Relaxed surfaces of TePtSb (P213)

Miller indices refer to the conventional cell with roughly a = 6.5 Å. A slab's termination, or an adsorbate's site, needn't be the most stable one. Unless it was free, the lattice is the bulk crystal's, which may come from another functional.

A (100) slab with H added as an adsorbate (1 H, 8 Pt, 8 Sb and 8 Te atoms), relaxed in RPBE with the first 12 atoms held:
25
Lattice="6.691 0 0 0 6.691 0 0 0 26.019" pbc="T T F"
Sb 2.42 1.087 5.881
Te 0.945 4.358 5.902
Pt 0.121 0.128 6.922
Pt 3.316 3.416 6.896
Sb 5.879 2.599 7.439
Te 4.175 5.969 7.42
Te 2.465 2.345 9.288
Sb 0.873 5.715 9.275
Pt 6.659 3.247 10.061
Pt 3.316 6.524 10.167
Te 5.854 0.708 10.946
Sb 4.173 4.05 10.899
Sb 2.489 0.756 12.592
Te 0.833 4.08 12.569
Pt 3.361 3.212 13.39
Pt 0.032 6.623 13.476
Sb 5.815 2.399 14.234
Te 4.196 5.78 14.236
Sb 0.8 5.872 16.044
Te 2.524 2.582 16.061
Pt 6.593 3.4 16.612
Pt 3.356 6.629 16.708
Te 5.823 0.936 17.633
Sb 4.281 4.269 17.696
H 2.817 0.218 18.177

A (100) slab with CO added as an adsorbate (1 C, 1 O, 8 Pt, 8 Sb and 8 Te atoms), relaxed in RPBE with the first 12 atoms held:
26
Lattice="6.691 0 0 0 6.691 0 0 0 26.019" pbc="T T F"
Sb 2.42 1.087 5.881
Te 0.945 4.358 5.902
Pt 0.121 0.128 6.922
Pt 3.316 3.416 6.896
Sb 5.879 2.599 7.439
Te 4.175 5.969 7.42
Te 2.465 2.345 9.288
Sb 0.873 5.715 9.275
Pt 6.659 3.247 10.061
Pt 3.316 6.524 10.167
Te 5.854 0.708 10.946
Sb 4.173 4.05 10.899
Sb 2.497 0.721 12.606
Te 0.832 4.057 12.566
Pt 3.367 3.185 13.379
Pt 0.02 6.6 13.464
Sb 5.827 2.37 14.214
Te 4.183 5.736 14.352
Te 2.584 2.532 16.036
Sb 0.789 5.805 15.984
Pt 0.009 3.32 16.585
Pt 3.378 6.548 16.857
Te 5.991 0.91 17.71
Sb 4.426 4.077 17.714
C 2.817 0.082 18.664
O 2.549 0.212 19.78

A (100) slab (8 Pt, 8 Sb and 8 Te atoms), relaxed in RPBE with the first 12 atoms held:
24
Lattice="6.691 0 0 0 6.691 0 0 0 26.019" pbc="T T F"
Sb 2.42 1.087 5.881
Te 0.945 4.358 5.902
Pt 0.121 0.128 6.922
Pt 3.316 3.416 6.896
Sb 5.879 2.599 7.439
Te 4.175 5.969 7.42
Te 2.465 2.345 9.288
Sb 0.873 5.715 9.275
Pt 6.659 3.247 10.061
Pt 3.316 6.524 10.167
Te 5.854 0.708 10.946
Sb 4.173 4.05 10.899
Sb 2.521 0.706 12.62
Te 0.834 4.053 12.573
Pt 3.374 3.182 13.349
Pt 0.035 6.597 13.453
Sb 5.816 2.373 14.248
Te 4.23 5.695 14.232
Te 2.521 2.631 16.09
Sb 0.814 5.952 16.075
Pt 3.376 0.076 16.619
Pt 6.572 3.484 16.599
Te 5.751 1.019 17.613
Sb 4.27 4.441 17.644
